Relaxed structures: P4mm BaTiO3(100) on P-3m1 La2O2S(01-11)

4 cells of BaTiO3(100) on 2 of La2O2S(01-11), with [001] along [2-1-10]; the film is strained by +0.1% and −2.4% in the plane and +2.7% along its normal. The learned potential PET-MAD placed the film on the substrate, for up to three pairs of terminations. DFT then relaxed up to 6 Å on each side of the interface, with the rest of the substrate held and the rest of the film rigid, and the same atoms of each slab alone.

The interface (20 Ba, 24 La, 84 O, 12 S and 20 Ti atoms), relaxed in r2SCAN+rVV10:
160
Lattice="4.0424 0 0 0 15.5305 0 0 0 50.4" pbc="T T F"
O 4.039 3.503 6.737
O 2.018 11.268 6.737
S 4.04 0.064 7.32
La 2.016 2.421 7.27
S 2.019 7.83 7.32
La 4.037 10.186 7.27
La 4.04 5.593 7.686
La 2.019 13.358 7.686
O 2.02 4.558 8.437
O 4.042 12.323 8.437
O 2.019 1.907 9.608
O 4.041 9.672 9.608
La 4.04 0.809 10.339
La 2.018 8.575 10.339
S 4.04 6.313 10.548
S 2.019 14.078 10.548
La 2.02 4.046 10.736
La 4.041 11.811 10.736
O 0 2.962 11.447
O 2.021 10.727 11.447
O 0 0.321 12.728
O 2.021 8.086 12.728
La 0 6.994 13.483
La 2.021 14.759 13.483
S 2.021 4.735 13.65
S 0 12.5 13.65
La 0 2.476 13.816
La 2.021 10.241 13.816
O 2.021 1.384 14.572
O 0 9.149 14.572
O 0 6.508 15.852
O 2.021 14.273 15.852
La 2.021 5.415 16.608
La 0 13.181 16.608
S 0 3.157 16.774
S 2.021 10.922 16.774
La 2.021 0.898 16.941
La 0 8.663 16.941
O 2.021 7.571 17.697
O 0 15.336 17.697
O 2.093 4.946 18.967
O 3.969 12.709 18.966
La 0.065 3.861 19.762
La 1.952 11.625 19.767
S 2.026 1.596 19.905
S 4.034 9.359 19.904
La 2.112 7.086 20.059
La 3.95 14.846 20.058
O 0.126 6.021 20.832
O 1.893 13.784 20.834
O 0.193 3.379 22.058
O 1.814 11.123 22.057
S 3.745 0.055 22.924
La 2.043 2.309 22.881
S 2.315 7.805 22.947
La 4.001 10.065 22.875
La 0.391 5.601 23.248
La 1.623 13.364 23.264
O 3.599 12.238 23.63
O 2.454 4.452 23.691
O 2.862 2.219 25.292
O 3.087 10.061 25.285
O 0.704 4.198 25.52
O 0.824 8.06 25.483
O 3.001 13.927 25.512
O 1.004 0.29 25.566
Ti 3.245 0.251 25.609
Ti 2.933 4.12 25.581
O 2.933 6.161 25.559
Ti 3.053 8.012 25.598
Ti 3.341 11.928 25.57
O 1.16 11.994 25.573
O 3.07 0.346 27.488
Ba 1.021 2.226 27.527
O 2.885 4.144 27.511
Ba 0.965 6.116 27.519
O 2.967 8.125 27.471
Ba 1.092 10.013 27.495
O 3.152 11.932 27.514
Ba 1.144 13.88 27.543
O 0.964 0.31 29.548
O 2.981 2.243 29.525
O 0.909 4.187 29.539
O 2.967 6.137 29.496
O 0.933 8.069 29.53
O 3.002 10.009 29.521
O 3.023 13.901 29.514
Ti 3.156 0.296 29.596
Ti 3.107 4.175 29.575
Ti 3.13 8.067 29.592
O 0.986 11.943 29.555
Ti 3.18 11.937 29.572
O 3.035 0.311 31.492
O 3.035 4.194 31.492
O 3.035 8.077 31.492
O 3.035 11.959 31.492
Ba 1.053 2.233 31.602
Ba 1.053 6.116 31.602
Ba 1.053 9.998 31.602
Ba 1.053 13.881 31.602
O 0.949 0.33 33.599
O 2.993 2.264 33.569
O 0.949 4.212 33.599
O 2.993 6.147 33.569
O 0.949 8.095 33.599
O 2.993 10.03 33.569
O 0.949 11.977 33.599
O 2.993 13.912 33.569
Ti 3.139 0.271 33.704
Ti 3.139 4.153 33.704
Ti 3.139 8.036 33.704
Ti 3.139 11.918 33.704
O 3.035 0.311 35.577
O 3.035 4.194 35.577
O 3.035 8.077 35.577
O 3.035 11.959 35.577
Ba 1.053 2.233 35.688
Ba 1.053 6.116 35.688
Ba 1.053 9.998 35.688
Ba 1.053 13.881 35.688
O 0.949 0.33 37.684
O 2.993 2.264 37.654
O 0.949 4.212 37.684
O 2.993 6.147 37.654
O 0.949 8.095 37.684
O 2.993 10.03 37.654
O 0.949 11.977 37.684
O 2.993 13.912 37.654
Ti 3.139 0.271 37.789
Ti 3.139 4.153 37.789
Ti 3.139 8.036 37.789
Ti 3.139 11.918 37.789
O 3.042 0.304 39.688
Ba 1.063 2.237 39.708
O 3.042 4.186 39.688
Ba 1.063 6.12 39.708
O 3.042 8.069 39.688
Ba 1.063 10.003 39.708
O 3.042 11.952 39.688
Ba 1.063 13.885 39.708
O 3.031 2.244 41.747
O 3.031 6.127 41.747
O 3.031 10.01 41.747
O 3.031 13.892 41.747
O 0.997 0.3 41.78
Ti 3.112 0.299 41.811
O 0.997 4.182 41.78
Ti 3.112 4.181 41.811
O 0.997 8.065 41.78
Ti 3.112 8.064 41.811
O 0.997 11.948 41.78
Ti 3.112 11.947 41.811
O 3.042 0.301 43.691
Ba 1.064 2.242 43.669
O 3.042 4.184 43.691
Ba 1.064 6.124 43.669
O 3.042 8.066 43.691
Ba 1.064 10.007 43.669
O 3.042 11.949 43.691
Ba 1.064 13.889 43.669

The strained slab of P4mm BaTiO3(100) alone (20 Ba, 60 O and 20 Ti atoms), relaxed in r2SCAN+rVV10:
100
Lattice="4.0424 0 0 0 15.5305 0 0 0 32" pbc="T T F"
O 0.893 0.309 6.938
O 2.953 2.25 6.874
O 0.893 4.191 6.938
O 2.953 6.132 6.874
O 0.893 8.074 6.938
O 2.953 10.015 6.874
O 0.893 11.957 6.938
O 2.953 13.897 6.874
Ti 3.135 0.311 7.053
Ti 3.135 4.193 7.053
Ti 3.135 8.076 7.053
Ti 3.135 11.959 7.053
O 3.021 0.31 8.906
Ba 1.052 2.25 8.902
O 3.021 4.193 8.906
Ba 1.052 6.133 8.902
O 3.021 8.076 8.906
Ba 1.052 10.015 8.902
O 3.021 11.958 8.906
Ba 1.052 13.898 8.902
O 2.992 2.254 10.936
O 2.992 6.137 10.936
O 2.992 10.019 10.936
O 2.992 13.902 10.936
O 0.949 0.31 10.963
Ti 3.149 0.303 11.014
O 0.949 4.193 10.963
Ti 3.149 4.185 11.014
O 0.949 8.075 10.963
Ti 3.149 8.068 11.014
O 0.949 11.958 10.963
Ti 3.149 11.95 11.014
O 3.041 0.317 12.912
O 3.041 4.2 12.912
O 3.041 8.082 12.912
O 3.041 11.965 12.912
Ba 1.058 2.239 13.022
Ba 1.058 6.122 13.022
Ba 1.058 10.004 13.022
Ba 1.058 13.887 13.022
O 0.954 0.335 15.019
O 2.998 2.27 14.989
O 0.954 4.218 15.019
O 2.998 6.153 14.989
O 0.954 8.101 15.019
O 2.998 10.035 14.989
O 0.954 11.983 15.019
O 2.998 13.918 14.989
Ti 3.144 0.276 15.124
Ti 3.144 4.159 15.124
Ti 3.144 8.042 15.124
Ti 3.144 11.924 15.124
O 3.041 0.317 16.997
O 3.041 4.2 16.997
O 3.041 8.082 16.997
O 3.041 11.965 16.997
Ba 1.058 2.239 17.107
Ba 1.058 6.122 17.107
Ba 1.058 10.004 17.107
Ba 1.058 13.887 17.107
O 0.954 0.335 19.104
O 2.998 2.27 19.074
O 0.954 4.218 19.104
O 2.998 6.153 19.074
O 0.954 8.101 19.104
O 2.998 10.035 19.074
O 0.954 11.983 19.104
O 2.998 13.918 19.074
Ti 3.144 0.276 19.209
Ti 3.144 4.159 19.209
Ti 3.144 8.042 19.209
Ti 3.144 11.924 19.209
O 3.047 0.31 21.108
Ba 1.069 2.243 21.128
O 3.047 4.192 21.108
Ba 1.069 6.126 21.128
O 3.047 8.075 21.108
Ba 1.069 10.009 21.128
O 3.047 11.957 21.108
Ba 1.069 13.891 21.128
O 1.002 0.305 23.2
Ti 3.118 0.305 23.231
O 3.036 2.25 23.167
O 1.002 4.188 23.2
Ti 3.118 4.187 23.231
O 3.036 6.133 23.167
O 1.002 8.071 23.2
Ti 3.118 8.07 23.231
O 3.036 10.016 23.167
O 1.002 11.953 23.2
Ti 3.118 11.953 23.231
O 3.036 13.898 23.167
O 3.047 0.307 25.111
Ba 1.069 2.247 25.089
O 3.047 4.189 25.111
Ba 1.069 6.13 25.089
O 3.047 8.072 25.111
Ba 1.069 10.013 25.089
O 3.047 11.955 25.111
Ba 1.069 13.895 25.089

The interface (20 Ba, 24 La, 84 O, 12 S and 20 Ti atoms), relaxed in r2SCAN+rVV10:
160
Lattice="4.0424 0 0 0 15.5305 0 0 0 51.2" pbc="T T F"
O 4.039 3.503 6.756
O 2.018 11.268 6.756
S 4.04 0.064 7.34
La 2.016 2.421 7.29
S 2.019 7.83 7.34
La 4.037 10.186 7.29
La 4.04 5.593 7.706
La 2.019 13.358 7.706
O 2.02 4.558 8.457
O 4.042 12.323 8.457
O 2.019 1.907 9.629
O 4.041 9.672 9.629
La 4.04 0.809 10.359
La 2.018 8.575 10.359
S 4.04 6.313 10.568
S 2.019 14.078 10.568
La 2.02 4.046 10.756
La 4.041 11.811 10.756
O 0 2.962 11.467
O 2.021 10.727 11.467
O 0 0.321 12.748
O 2.021 8.086 12.748
La 0 6.994 13.503
La 2.021 14.759 13.503
S 2.021 4.735 13.67
S 0 12.5 13.67
La 0 2.476 13.836
La 2.021 10.241 13.836
O 2.021 1.384 14.592
O 0 9.149 14.592
O 0 6.508 15.872
O 2.021 14.273 15.872
La 2.021 5.415 16.628
La 0 13.181 16.628
S 0 3.157 16.794
S 2.021 10.922 16.794
La 2.021 0.898 16.961
La 0 8.663 16.961
O 2.021 7.571 17.717
O 0 15.336 17.717
O 2.049 4.954 18.997
O 4.027 12.713 18.996
La 0.026 3.834 19.721
La 2.006 11.658 19.756
S 2.034 1.612 19.931
S 0.002 9.341 19.892
La 2.055 7.099 20.09
La 4.023 14.841 20.14
O 1.994 13.79 20.846
O 0.045 6.001 20.854
O 1.968 11.049 22.035
O 0.076 3.34 22.054
La 4.024 10.047 22.727
La 2.046 2.276 22.827
S 4.005 0.088 23.111
La 0.144 5.472 23.136
S 2.089 7.774 23.169
La 1.884 13.264 23.422
O 2.161 4.365 23.782
O 3.927 12.072 23.768
O 1.715 13.633 25.771
Ba 3.673 0.025 26.262
O 1.574 2.044 26.286
Ba 3.553 3.96 26.34
Ba 3.572 7.867 26.308
O 1.454 5.938 26.375
O 1.541 9.779 26.366
Ba 3.671 11.764 26.368
O 1.552 0.042 28.191
Ti 1.65 2.018 28.188
O 3.547 2.013 28.225
Ti 1.611 5.912 28.25
Ti 1.647 9.779 28.239
O 3.574 13.688 28.234
O 1.535 3.951 28.269
O 3.505 5.908 28.259
O 1.529 7.86 28.306
O 3.539 9.784 28.282
O 1.558 11.784 28.253
Ti 1.686 13.677 28.421
Ba 3.637 0.15 30.287
O 1.566 2 30.279
Ba 3.615 3.961 30.287
O 1.537 5.905 30.308
Ba 3.612 7.839 30.301
O 1.558 9.821 30.315
Ba 3.633 11.671 30.303
O 1.589 13.693 30.25
O 1.533 0.1 32.249
O 1.533 3.983 32.249
O 1.533 7.865 32.249
O 1.533 11.748 32.249
O 3.532 2.048 32.279
O 3.532 5.931 32.279
O 3.532 9.813 32.279
O 3.532 13.696 32.279
Ti 1.679 1.989 32.385
Ti 1.679 5.872 32.385
Ti 1.679 9.754 32.385
Ti 1.679 13.637 32.385
O 1.576 2.03 34.258
O 1.576 5.912 34.258
O 1.576 9.795 34.258
O 1.576 13.678 34.258
Ba 3.636 0.069 34.368
Ba 3.636 3.952 34.368
Ba 3.636 7.834 34.368
Ba 3.636 11.717 34.368
O 1.533 0.1 36.335
O 1.533 3.983 36.335
O 1.533 7.865 36.335
O 1.533 11.748 36.335
O 3.532 2.048 36.364
O 3.532 5.931 36.364
O 3.532 9.813 36.364
O 3.532 13.696 36.364
Ti 1.679 1.989 36.47
Ti 1.679 5.872 36.47
Ti 1.679 9.754 36.47
Ti 1.679 13.637 36.47
O 1.576 2.03 38.343
O 1.576 5.912 38.343
O 1.576 9.795 38.343
O 1.576 13.678 38.343
Ba 3.636 0.069 38.453
Ba 3.636 3.952 38.453
Ba 3.636 7.834 38.453
Ba 3.636 11.717 38.453
O 1.541 0.086 40.398
Ti 1.68 2.01 40.442
O 3.527 2.022 40.411
O 1.541 3.968 40.398
Ti 1.68 5.892 40.442
O 3.527 5.904 40.411
O 1.541 7.851 40.398
Ti 1.68 9.775 40.442
O 3.527 9.787 40.411
O 1.541 11.734 40.398
Ti 1.68 13.658 40.442
O 3.527 13.67 40.411
O 1.569 2.025 42.407
O 1.569 5.907 42.407
O 1.569 9.79 42.407
O 1.569 13.672 42.407
Ba 3.644 0.073 42.495
Ba 3.644 3.956 42.495
Ba 3.644 7.838 42.495
Ba 3.644 11.721 42.495
Ti 1.704 1.988 44.324
Ti 1.704 5.871 44.324
Ti 1.704 9.754 44.324
Ti 1.704 13.636 44.324
O 3.479 2.035 44.406
O 3.479 5.918 44.406
O 3.479 9.8 44.406
O 3.479 13.683 44.406
O 1.508 0.107 44.462
O 1.508 3.99 44.462
O 1.508 7.873 44.462
O 1.508 11.755 44.462

The strained slab of P4mm BaTiO3(100) alone (20 Ba, 60 O and 20 Ti atoms), relaxed in r2SCAN+rVV10:
100
Lattice="4.0424 0 0 0 15.5305 0 0 0 32" pbc="T T F"
O 1.577 2.073 6.941
O 1.577 5.955 6.941
O 1.577 9.838 6.941
O 1.577 13.721 6.941
Ba 3.654 0.131 6.965
Ba 3.653 4.014 6.966
Ba 3.653 7.896 6.966
Ba 3.653 11.778 6.966
O 1.562 0.132 8.874
Ti 1.673 2.071 8.87
O 3.569 2.072 8.857
O 1.562 4.014 8.874
Ti 1.673 5.954 8.87
O 3.57 5.955 8.857
O 1.562 7.897 8.874
Ti 1.673 9.836 8.871
O 3.569 9.838 8.857
O 1.562 11.779 8.874
Ti 1.673 13.719 8.87
O 3.569 13.72 8.857
Ba 3.647 0.127 10.909
O 1.583 2.075 10.891
Ba 3.647 4.009 10.909
O 1.583 5.957 10.891
Ba 3.647 7.892 10.909
O 1.583 9.84 10.891
Ba 3.647 11.775 10.909
O 1.583 13.723 10.891
O 1.556 0.145 12.85
O 1.556 4.028 12.85
O 1.556 7.91 12.85
O 1.556 11.793 12.85
O 3.554 2.093 12.88
O 3.554 5.976 12.88
O 3.554 9.858 12.88
O 3.554 13.741 12.88
Ti 1.702 2.034 12.985
Ti 1.702 5.917 12.985
Ti 1.702 9.799 12.985
Ti 1.702 13.682 12.985
O 1.598 2.075 14.858
O 1.598 5.957 14.858
O 1.598 9.84 14.858
O 1.598 13.723 14.858
Ba 3.658 0.114 14.968
Ba 3.658 3.997 14.968
Ba 3.658 7.879 14.968
Ba 3.658 11.762 14.968
O 1.556 0.145 16.935
O 1.556 4.028 16.935
O 1.556 7.91 16.935
O 1.556 11.793 16.935
O 3.554 2.093 16.965
O 3.554 5.976 16.965
O 3.554 9.858 16.965
O 3.554 13.741 16.965
Ti 1.702 2.034 17.07
Ti 1.702 5.917 17.07
Ti 1.702 9.799 17.07
Ti 1.702 13.682 17.07
O 1.598 2.075 18.943
O 1.598 5.957 18.943
O 1.598 9.84 18.943
O 1.598 13.723 18.943
Ba 3.658 0.114 19.053
Ba 3.658 3.997 19.053
Ba 3.658 7.879 19.053
Ba 3.658 11.762 19.053
O 1.563 0.131 20.998
Ti 1.702 2.055 21.042
O 3.549 2.067 21.011
O 1.563 4.013 20.998
Ti 1.702 5.937 21.042
O 3.549 5.949 21.011
O 1.563 7.896 20.998
Ti 1.702 9.82 21.042
O 3.549 9.832 21.011
O 1.563 11.779 20.998
Ti 1.702 13.703 21.042
O 3.549 13.715 21.011
O 1.591 2.07 23.007
O 1.591 5.952 23.007
O 1.591 9.835 23.007
O 1.591 13.718 23.007
Ba 3.666 0.118 23.096
Ba 3.666 4.001 23.096
Ba 3.666 7.883 23.096
Ba 3.666 11.766 23.096
Ti 1.726 2.033 24.924
Ti 1.726 5.916 24.924
Ti 1.726 9.799 24.924
Ti 1.726 13.681 24.924
O 3.501 2.08 25.006
O 3.501 5.963 25.006
O 3.501 9.845 25.006
O 3.501 13.728 25.006
O 1.53 0.152 25.062
O 1.53 4.035 25.062
O 1.53 7.918 25.062
O 1.53 11.8 25.062
